Relaxed structures from a DFT study of Ti(CH3CH(CH2)CH3)(N(CH3)2)2Cl adsorbed on Al-terminated γ-TiAl(110)

They can include metastable forms and reference structures, such as a clean host or a free molecule. Learned potentials proposed many of the starting structures, and made any amorphous part.

A slab (Al64C8ClH21N2Ti49), relaxed in rev-vdW-DF2 with the first 64 atoms held:
145
Lattice="13.8647 0 0 -4.3372 13.1689 0 0 0 27.5" pbc="T T F"
Al 5.795 0.823 6
Al 12.727 0.823 6
Al 3.519 2.469 6
Al 10.452 2.469 6
Al 1.244 4.115 6
Al 8.177 4.115 6
Al -1.031 5.761 6
Al 5.901 5.761 6
Al 3.626 7.407 6
Al 10.559 7.407 6
Al 1.351 9.054 6
Al 8.283 9.054 6
Al -0.924 10.7 6
Al 6.008 10.7 6
Al -3.2 12.346 6
Al 3.733 12.346 6
Ti 3.466 0 7.404
Ti 10.399 0 7.404
Ti 1.191 1.646 7.404
Ti 8.123 1.646 7.404
Ti -1.084 3.292 7.404
Ti 5.848 3.292 7.404
Ti 3.573 4.938 7.404
Ti 10.505 4.938 7.404
Ti 1.298 6.584 7.404
Ti 8.23 6.584 7.404
Ti -0.978 8.23 7.404
Ti 5.955 8.23 7.404
Ti -3.253 9.877 7.404
Ti 3.679 9.877 7.404
Ti 1.404 11.523 7.404
Ti 8.337 11.523 7.404
Al 5.795 0.823 8.808
Al 12.727 0.823 8.808
Al 3.519 2.469 8.808
Al 10.452 2.469 8.808
Al 1.244 4.115 8.808
Al 8.177 4.115 8.808
Al -1.031 5.761 8.808
Al 5.901 5.761 8.808
Al 3.626 7.407 8.808
Al 10.559 7.407 8.808
Al 1.351 9.054 8.808
Al 8.283 9.054 8.808
Al -0.924 10.7 8.808
Al 6.008 10.7 8.808
Al -3.2 12.346 8.808
Al 3.733 12.346 8.808
Ti 3.466 0 10.212
Ti 10.399 0 10.212
Ti 1.191 1.646 10.212
Ti 8.123 1.646 10.212
Ti -1.084 3.292 10.212
Ti 5.848 3.292 10.212
Ti 3.573 4.938 10.212
Ti 10.505 4.938 10.212
Ti 1.298 6.584 10.212
Ti 8.23 6.584 10.212
Ti -0.978 8.23 10.212
Ti 5.955 8.23 10.212
Ti -3.253 9.877 10.212
Ti 3.679 9.877 10.212
Ti 1.404 11.523 10.212
Ti 8.337 11.523 10.212
Al 5.808 0.827 11.643
Al 12.726 0.819 11.605
Al 3.519 2.474 11.608
Al 10.431 2.468 11.637
Al 1.231 4.118 11.627
Al -1.039 5.758 11.635
Al 5.897 5.759 11.616
Al 3.623 7.419 11.632
Al 10.557 7.403 11.635
Al 8.291 9.043 11.628
Al 1.358 9.056 11.636
Al -0.917 10.701 11.63
Al 6.014 10.702 11.615
Al -3.19 12.342 11.623
Al 3.735 12.365 11.634
Al 8.167 4.099 11.651
Ti 3.491 0.012 13.042
Ti 10.401 0.013 13.022
Ti 1.183 1.643 13.012
Ti 3.557 4.947 13.032
Ti 5.963 8.241 13.027
Ti 8.349 11.509 13.023
Ti 5.841 3.28 13.058
Ti 12.739 3.272 13.05
Ti 10.49 4.937 13.061
Ti 8.221 6.539 13.068
Ti 1.284 6.582 13.056
Ti -0.971 8.232 13.06
Ti -3.233 9.878 13.052
Ti 3.697 9.93 13.069
Ti 1.412 11.517 13.05
Ti 8.112 1.656 13.19
Al 12.755 0.796 14.301
Al 3.474 2.486 14.292
Al 1.217 4.106 14.346
Al 5.866 5.781 14.311
Al 3.624 7.43 14.349
Al 8.296 9.039 14.348
Al 6.042 10.697 14.331
Al -3.181 12.35 14.346
Al -1.051 5.741 14.373
Al 10.559 7.404 14.362
Al 1.365 9.063 14.373
Al -0.903 10.721 14.374
Al 5.743 0.813 14.548
Al 10.479 2.452 14.537
Al 3.768 12.344 14.475
Al 8.146 4.147 14.582
Ti 8.087 1.745 15.974
N 5.88 0.974 16.485
N 10.287 2.275 16.474
H 11.079 0.292 16.58
H 4.908 2.883 16.626
H 10.151 4.399 16.634
H 8.901 6.317 16.632
H 1.813 12.02 16.632
H 6.683 3.206 16.716
C 7.617 3.802 16.733
H 6.485 5.638 16.659
Cl 4.298 12.716 16.827
C 11.132 1.248 17.114
H 3.916 1.499 17.128
H 12.188 1.585 17.129
C 4.945 1.909 17.139
C 10.619 3.549 17.145
H 11.712 3.716 17.124
H 0.242 12.621 17.191
C 1.325 12.844 17.164
C 7.199 5.153 17.362
H 8.293 3.316 17.477
C 8.354 6.131 17.569
H 7.968 7.098 17.927
H 10.823 1.073 18.16
H 5.223 2.075 18.196
H 10.3 3.544 18.206
H 1.703 12.865 18.202
H 9.064 5.752 18.321
H 5.529 4.351 18.541
C 6.444 4.942 18.682
H 6.156 5.913 19.115
H 7.081 4.42 19.415

A slab (Al64C8ClH21N2Ti49), relaxed in rev-vdW-DF2 with the first 64 atoms held:
145
Lattice="13.8647 0 0 -4.3372 13.1689 0 0 0 27.5" pbc="T T F"
Al 5.795 0.823 6
Al 12.727 0.823 6
Al 3.519 2.469 6
Al 10.452 2.469 6
Al 1.244 4.115 6
Al 8.177 4.115 6
Al -1.031 5.761 6
Al 5.901 5.761 6
Al 3.626 7.407 6
Al 10.559 7.407 6
Al 1.351 9.054 6
Al 8.283 9.054 6
Al -0.924 10.7 6
Al 6.008 10.7 6
Al -3.2 12.346 6
Al 3.733 12.346 6
Ti 3.466 0 7.404
Ti 10.399 0 7.404
Ti 1.191 1.646 7.404
Ti 8.123 1.646 7.404
Ti -1.084 3.292 7.404
Ti 5.848 3.292 7.404
Ti 3.573 4.938 7.404
Ti 10.505 4.938 7.404
Ti 1.298 6.584 7.404
Ti 8.23 6.584 7.404
Ti -0.978 8.23 7.404
Ti 5.955 8.23 7.404
Ti -3.253 9.877 7.404
Ti 3.679 9.877 7.404
Ti 1.404 11.523 7.404
Ti 8.337 11.523 7.404
Al 5.795 0.823 8.808
Al 12.727 0.823 8.808
Al 3.519 2.469 8.808
Al 10.452 2.469 8.808
Al 1.244 4.115 8.808
Al 8.177 4.115 8.808
Al -1.031 5.761 8.808
Al 5.901 5.761 8.808
Al 3.626 7.407 8.808
Al 10.559 7.407 8.808
Al 1.351 9.054 8.808
Al 8.283 9.054 8.808
Al -0.924 10.7 8.808
Al 6.008 10.7 8.808
Al -3.2 12.346 8.808
Al 3.733 12.346 8.808
Ti 3.466 0 10.212
Ti 10.399 0 10.212
Ti 1.191 1.646 10.212
Ti 8.123 1.646 10.212
Ti -1.084 3.292 10.212
Ti 5.848 3.292 10.212
Ti 3.573 4.938 10.212
Ti 10.505 4.938 10.212
Ti 1.298 6.584 10.212
Ti 8.23 6.584 10.212
Ti -0.978 8.23 10.212
Ti 5.955 8.23 10.212
Ti -3.253 9.877 10.212
Ti 3.679 9.877 10.212
Ti 1.404 11.523 10.212
Ti 8.337 11.523 10.212
Al 5.794 0.811 11.636
Al 12.718 0.834 11.627
Al 3.526 2.458 11.626
Al 10.453 2.475 11.637
Al 1.247 4.119 11.607
Al 8.181 4.118 11.637
Al -1.029 5.781 11.648
Al 5.915 5.757 11.629
Al 3.625 7.401 11.607
Al 10.579 7.415 11.633
Al 1.341 9.044 11.645
Al 8.284 9.058 11.612
Al -0.921 10.684 11.635
Al 5.994 10.703 11.626
Al -3.205 12.347 11.605
Al 3.726 12.339 11.64
Ti 1.188 1.647 13.013
Ti 3.589 4.925 13.025
Ti 1.294 6.585 13.048
Ti 5.96 8.234 13.013
Ti -3.244 9.881 13.022
Ti 8.316 11.529 13.023
Ti -0.881 13.128 13.049
Ti 10.386 0.011 13.057
Ti 8.123 1.642 13.068
Ti -1.076 3.339 13.06
Ti 5.856 3.275 13.054
Ti 10.508 4.942 13.062
Ti 8.277 6.609 13.061
Ti 3.635 9.846 13.066
Ti 1.4 11.501 13.069
Ti -0.952 8.248 13.191
Al 12.722 0.843 14.346
Al 3.522 2.445 14.344
Al 1.279 4.085 14.294
Al 5.926 5.765 14.343
Al 3.658 7.367 14.296
Al 8.262 9.077 14.323
Al 5.989 10.697 14.343
Al -3.24 12.375 14.294
Al 5.779 0.795 14.375
Al 10.465 2.49 14.38
Al 8.185 4.127 14.375
Al 3.719 12.323 14.383
Al 10.54 7.426 14.462
Al -0.971 10.734 14.532
Al -1.005 5.745 14.569
Al 1.406 9.031 14.64
Ti -0.92 8.282 15.965
H 4.175 8.852 16.381
H 1.317 5.741 16.48
N -0.805 6.016 16.503
N -1.137 10.486 16.473
H -3.274 10.578 16.536
H 0.894 11.103 16.632
H 10.994 5.494 16.76
H 1.605 7.477 16.764
Cl 10.686 8.034 16.804
C 1.329 8.538 16.783
C 0.44 5.491 17.094
C -2.401 10.95 17.082
H -2.431 12.058 17.084
H -0.289 12.318 17.137
H 0.396 4.386 17.163
C -0.061 11.236 17.151
H 12.154 4.272 17.314
C 11.961 5.359 17.257
C 3.818 8.648 17.402
H 2.479 10.31 17.421
H 0.421 8.584 17.453
H 3.825 7.556 17.566
C 2.427 9.233 17.65
H 0.598 5.88 18.117
H 4.552 9.094 18.092
H -2.482 10.614 18.132
H 0.045 10.929 18.207
H 11.885 5.754 18.285
C 2.091 9.074 19.142
H 2.077 8.007 19.417
H 1.106 9.497 19.391
H 2.845 9.574 19.768

A slab (Al64C8ClH21N2Ti49), relaxed in rev-vdW-DF2 with the first 64 atoms held:
145
Lattice="13.8647 0 0 -4.3372 13.1689 0 0 0 27.5" pbc="T T F"
Al 5.795 0.823 6
Al 12.727 0.823 6
Al 3.519 2.469 6
Al 10.452 2.469 6
Al 1.244 4.115 6
Al 8.177 4.115 6
Al -1.031 5.761 6
Al 5.901 5.761 6
Al 3.626 7.407 6
Al 10.559 7.407 6
Al 1.351 9.054 6
Al 8.283 9.054 6
Al -0.924 10.7 6
Al 6.008 10.7 6
Al -3.2 12.346 6
Al 3.733 12.346 6
Ti 3.466 0 7.404
Ti 10.399 0 7.404
Ti 1.191 1.646 7.404
Ti 8.123 1.646 7.404
Ti -1.084 3.292 7.404
Ti 5.848 3.292 7.404
Ti 3.573 4.938 7.404
Ti 10.505 4.938 7.404
Ti 1.298 6.584 7.404
Ti 8.23 6.584 7.404
Ti -0.978 8.23 7.404
Ti 5.955 8.23 7.404
Ti -3.253 9.877 7.404
Ti 3.679 9.877 7.404
Ti 1.404 11.523 7.404
Ti 8.337 11.523 7.404
Al 5.795 0.823 8.808
Al 12.727 0.823 8.808
Al 3.519 2.469 8.808
Al 10.452 2.469 8.808
Al 1.244 4.115 8.808
Al 8.177 4.115 8.808
Al -1.031 5.761 8.808
Al 5.901 5.761 8.808
Al 3.626 7.407 8.808
Al 10.559 7.407 8.808
Al 1.351 9.054 8.808
Al 8.283 9.054 8.808
Al -0.924 10.7 8.808
Al 6.008 10.7 8.808
Al -3.2 12.346 8.808
Al 3.733 12.346 8.808
Ti 3.466 0 10.212
Ti 10.399 0 10.212
Ti 1.191 1.646 10.212
Ti 8.123 1.646 10.212
Ti -1.084 3.292 10.212
Ti 5.848 3.292 10.212
Ti 3.573 4.938 10.212
Ti 10.505 4.938 10.212
Ti 1.298 6.584 10.212
Ti 8.23 6.584 10.212
Ti -0.978 8.23 10.212
Ti 5.955 8.23 10.212
Ti -3.253 9.877 10.212
Ti 3.679 9.877 10.212
Ti 1.404 11.523 10.212
Ti 8.337 11.523 10.212
Al 5.794 0.809 11.644
Al 12.715 0.823 11.632
Al 3.515 2.468 11.607
Al 10.451 2.462 11.636
Al 1.238 4.127 11.627
Al 8.178 4.108 11.63
Al -1.03 5.77 11.635
Al 5.908 5.754 11.623
Al 3.629 7.409 11.605
Al 10.562 7.41 11.634
Al 8.296 9.049 11.628
Al 1.346 9.074 11.637
Al 6.007 10.694 11.615
Al 3.715 12.338 11.634
Al -3.2 12.351 11.615
Al -0.913 10.714 11.65
Ti 1.176 1.658 13.032
Ti 5.844 3.264 13.043
Ti 3.573 4.947 13.012
Ti 5.971 8.223 13.023
Ti 3.668 9.871 13.021
Ti 8.328 11.512 13.026
Ti 3.473 0.009 13.058
Ti 8.13 1.64 13.052
Ti -1.087 3.305 13.056
Ti 10.506 4.932 13.061
Ti 1.304 6.631 13.051
Ti 8.235 6.566 13.052
Ti -0.981 8.245 13.061
Ti -3.214 9.899 13.066
Ti 6.015 13.136 13.069
Ti 1.39 11.53 13.19
Al 12.704 0.818 14.349
Al 3.488 2.508 14.291
Al 1.244 4.143 14.346
Al 5.903 5.743 14.346
Al 3.66 7.39 14.3
Al 8.301 9.047 14.348
Al 6.021 10.669 14.331
Al -3.231 12.373 14.31
Al 10.446 2.453 14.373
Al 8.163 4.089 14.374
Al -1.018 5.787 14.373
Al 10.562 7.408 14.362
Al 5.785 0.875 14.549
Al 1.376 9.034 14.536
Al 3.743 12.314 14.477
Al -0.965 10.715 14.581
Ti 1.294 11.526 15.975
N 5.663 0.693 16.485
N 1.491 9.273 16.474
H 3.543 1.009 16.611
H 7.761 1.11 16.645
H -0.565 8.726 16.64
H 3.623 9.151 16.571
H -2.766 9.282 16.649
H -2.915 11.785 16.64
C -0.809 11.318 16.733
H -0.542 12.393 16.722
Cl 3.554 11.704 16.83
C 4.475 1.284 17.13
H 4.538 2.39 17.12
H 0.581 7.463 17.127
H 2.752 7.689 17.122
C 0.391 8.553 17.148
C 2.736 8.797 17.108
C 6.821 1.311 17.172
H 6.689 2.409 17.199
C -2.226 11.28 17.355
H -0.136 10.83 17.479
C -2.773 9.872 17.578
H 10.05 9.925 17.931
H 6.915 0.946 18.21
H 4.399 0.968 18.187
H 0.299 8.856 18.209
H 2.808 9.145 18.155
H -2.186 9.335 18.34
H -2.028 13.14 18.504
C -2.284 12.083 18.661
H -3.297 12.041 19.09
H -1.584 11.668 19.404

A slab (Al64C8ClH21N2Ti49), relaxed in rev-vdW-DF2 with the first 64 atoms held:
145
Lattice="13.8647 0 0 -4.3372 13.1689 0 0 0 27.5" pbc="T T F"
Al 5.795 0.823 6
Al 12.727 0.823 6
Al 3.519 2.469 6
Al 10.452 2.469 6
Al 1.244 4.115 6
Al 8.177 4.115 6
Al -1.031 5.761 6
Al 5.901 5.761 6
Al 3.626 7.407 6
Al 10.559 7.407 6
Al 1.351 9.054 6
Al 8.283 9.054 6
Al -0.924 10.7 6
Al 6.008 10.7 6
Al -3.2 12.346 6
Al 3.733 12.346 6
Ti 3.466 0 7.404
Ti 10.399 0 7.404
Ti 1.191 1.646 7.404
Ti 8.123 1.646 7.404
Ti -1.084 3.292 7.404
Ti 5.848 3.292 7.404
Ti 3.573 4.938 7.404
Ti 10.505 4.938 7.404
Ti 1.298 6.584 7.404
Ti 8.23 6.584 7.404
Ti -0.978 8.23 7.404
Ti 5.955 8.23 7.404
Ti -3.253 9.877 7.404
Ti 3.679 9.877 7.404
Ti 1.404 11.523 7.404
Ti 8.337 11.523 7.404
Al 5.795 0.823 8.808
Al 12.727 0.823 8.808
Al 3.519 2.469 8.808
Al 10.452 2.469 8.808
Al 1.244 4.115 8.808
Al 8.177 4.115 8.808
Al -1.031 5.761 8.808
Al 5.901 5.761 8.808
Al 3.626 7.407 8.808
Al 10.559 7.407 8.808
Al 1.351 9.054 8.808
Al 8.283 9.054 8.808
Al -0.924 10.7 8.808
Al 6.008 10.7 8.808
Al -3.2 12.346 8.808
Al 3.733 12.346 8.808
Ti 3.466 0 10.212
Ti 10.399 0 10.212
Ti 1.191 1.646 10.212
Ti 8.123 1.646 10.212
Ti -1.084 3.292 10.212
Ti 5.848 3.292 10.212
Ti 3.573 4.938 10.212
Ti 10.505 4.938 10.212
Ti 1.298 6.584 10.212
Ti 8.23 6.584 10.212
Ti -0.978 8.23 10.212
Ti 5.955 8.23 10.212
Ti -3.253 9.877 10.212
Ti 3.679 9.877 10.212
Ti 1.404 11.523 10.212
Ti 8.337 11.523 10.212
Al 5.796 0.827 11.609
Al 12.715 0.819 11.64
Al 3.509 2.473 11.625
Al 10.449 2.451 11.633
Al 1.235 4.113 11.633
Al 8.17 4.114 11.615
Al -1.037 5.756 11.637
Al 5.893 5.773 11.63
Al 3.626 7.411 11.636
Al 10.562 7.396 11.632
Al 1.354 9.057 11.635
Al 8.287 9.054 11.62
Al -0.912 10.697 11.63
Al 6.014 10.717 11.637
Al -3.196 12.341 11.608
Al 3.755 12.349 11.641
Ti 3.475 0.005 13.018
Ti 1.163 1.63 13.049
Ti 8.122 1.635 13.026
Ti 5.834 3.307 13.026
Ti 8.225 6.58 13.029
Ti -3.243 9.86 13.037
Ti 8.347 11.534 13.042
Ti 12.767 3.288 13.057
Ti 3.552 4.938 13.053
Ti 10.487 4.886 13.066
Ti 1.291 6.584 13.063
Ti -0.969 8.226 13.058
Ti 5.96 8.276 13.067
Ti 3.682 9.875 13.053
Ti 1.449 11.55 13.059
Ti 10.421 0.005 13.177
Al 5.772 0.852 14.311
Al 3.501 2.467 14.349
Al 8.141 4.122 14.331
Al 8.303 9.037 14.33
Al -0.9 10.706 14.349
Al -3.156 12.326 14.297
Al 1.222 4.093 14.375
Al -1.046 5.746 14.374
Al 5.89 5.78 14.351
Al 3.628 7.416 14.373
Al 10.559 7.383 14.353
Al 1.364 9.074 14.374
Al 6.032 10.706 14.427
Al 10.416 2.48 14.483
Al 12.761 0.817 14.558
Al 3.734 12.376 14.552
Ti 6.118 13.078 16.059
N 12.62 0.627 16.508
H 7.64 10.755 16.471
N 3.932 12.506 16.499
H 7.48 1.32 16.633
H 4.046 10.368 16.614
H 12.406 2.758 16.672
H 6.003 10.191 16.671
H 9.155 11.845 16.664
Cl 9.896 2.16 16.827
H 0.757 0.031 16.934
C 6.658 11.067 16.868
H 2.46 11.054 16.997
H 6.354 0.02 17.13
C 7.411 0.353 17.144
C 3.55 11.212 17.108
C 9.245 12.848 17.099
C 12.893 1.919 17.183
H 0.117 2.116 17.178
H 7.696 0.505 18.202
H 12.55 1.902 18.234
H 3.782 11.189 18.185
H 9.106 12.78 18.192
C 6.797 11.158 18.431
H 10.977 0.174 18.649
H 7.88 11.196 18.627
H 6.786 8.997 18.716
H 5.203 9.757 18.986
H 5.116 12.478 18.975
C 6.287 9.889 19.123
C 6.209 12.421 19.075
H 6.486 9.927 20.206
H 6.437 12.442 20.153
